Relaxed crystal structures

Tb5Te7 (C2/m), relaxed in r2SCAN+rVV10:
{"group": "C2/m", "cell": {"a": 14.272, "b": 4.231, "c": 13.134, "beta": 104.31}, "sites": [["Tb", "2a", 0, 0, 0], ["Tb", "4i", 0.1147, 0, 0.4234], ["Tb", "4i", 0.2994, 0, 0.1871], ["Te", "2d", 0, 0.5, 0.5], ["Te", "4i", 0.0373, 0, 0.7836], ["Te", "4i", 0.2575, 0, 0.6494], ["Te", "4i", 0.3397, 0, 0.9512]]}

Tb5GeTe4 (I4/m), relaxed in r2SCAN+rVV10:
{"group": "I4/m", "cell": {"a": 9.67, "c": 6.091}, "sites": [["Tb", "2a", 0, 0, 0], ["Tb", "8h", 0.2247, 0.4039, 0], ["Ge", "2b", 0, 0, 0.5], ["Te", "8h", 0.0925, 0.6947, 0]]}

Tb3Dy2Te6 (C2/m), relaxed in r2SCAN+rVV10:
{"group": "C2/m", "cell": {"a": 7.474, "b": 12.918, "c": 7.475, "beta": 109.58}, "sites": [["Tb", "2a", 0, 0, 0], ["Tb", "4g", 0, 0.3309, 0], ["Dy", "4h", 0, 0.1649, 0.5], ["Te", "4i", 0.2578, 0, 0.7432], ["Te", "8j", 0.2418, 0.3382, 0.7416]]}

Tb5SnTe5 (C2/m), relaxed in r2SCAN+rVV10:
{"group": "C2/m", "cell": {"a": 13.786, "b": 6.162, "c": 8.671, "beta": 108.35}, "sites": [["Tb", "2a", 0, 0, 0], ["Tb", "4i", 0.338, 0, 0.6703], ["Tb", "4i", 0.3384, 0, 0.1687], ["Sn", "2b", 0, 0.5, 0], ["Te", "2d", 0, 0.5, 0.5], ["Te", "4i", 0.1664, 0, 0.3372], ["Te", "4i", 0.1664, 0, 0.8298]]}

Li3Tb5Te8 (R-3m), relaxed in r2SCAN+rVV10:
{"group": "R-3m", "cell": {"a": 8.634, "c": 21.187}, "sites": [["Li", "9d", 0.5, 0, 0.5], ["Tb", "3a", 0, 0, 0], ["Tb", "3b", 0, 0, 0.5], ["Tb", "9e", 0.5, 0, 0], ["Te", "6c", 0, 0, 0.2477], ["Te", "18h", 0.1642, 0.8358, 0.0859]]}

Tb5ZnTe4 (I4/m), relaxed in r2SCAN+rVV10:
{"group": "I4/m", "cell": {"a": 9.666, "c": 6.103}, "sites": [["Tb", "2a", 0, 0, 0], ["Tb", "8h", 0.2229, 0.404, 0], ["Zn", "2b", 0, 0, 0.5], ["Te", "8h", 0.091, 0.6939, 0]]}

Tb5Te4 (I4/m), relaxed in r2SCAN+rVV10:
{"group": "I4/m", "cell": {"a": 9.496, "c": 6.081}, "sites": [["Tb", "2a", 0, 0, 0], ["Tb", "8h", 0.2189, 0.3996, 0], ["Te", "8h", 0.0903, 0.6947, 0]]}

Tb5GeTe4 (C2/m), relaxed in r2SCAN+rVV10:
{"group": "C2/m", "cell": {"a": 14.417, "b": 4.282, "c": 10.622, "beta": 119.74}, "sites": [["Ge", "2a", 0, 0, 0], ["Te", "4i", 0.1956, 0, 0.8034], ["Te", "4i", 0.3932, 0, 0.5915], ["Tb", "2c", 0, 0, 0.5], ["Tb", "4i", 0.1847, 0, 0.2744], ["Tb", "4i", 0.5868, 0, 0.9106]]}

Tb5SnTe5 (Cm), relaxed in r2SCAN+rVV10:
{"group": "Cm", "cell": {"a": 7.545, "b": 13.041, "c": 7.548, "beta": 109.73}, "sites": [["Tb", "2a", 0, 0, 0], ["Tb", "4b", -0.0186, 0.3358, 0.0007], ["Tb", "4b", -0.0029, 0.1623, 0.5136], ["Sn", "2a", 0.248, 0, 0.7501], ["Te", "2a", 0.7422, 0, 0.2537], ["Te", "4b", 0.2349, 0.3375, 0.7517], ["Te", "4b", 0.7432, 0.3327, 0.2602]]}

Tb5ZnTe4 (C2/m), relaxed in r2SCAN+rVV10:
{"group": "C2/m", "cell": {"a": 14.585, "b": 4.214, "c": 10.717, "beta": 120.21}, "sites": [["Zn", "2a", 0, 0, 0], ["Te", "4i", 0.1942, 0, 0.8037], ["Te", "4i", 0.3911, 0, 0.5874], ["Tb", "2c", 0, 0, 0.5], ["Tb", "4i", 0.1855, 0, 0.2745], ["Tb", "4i", 0.588, 0, 0.9075]]}
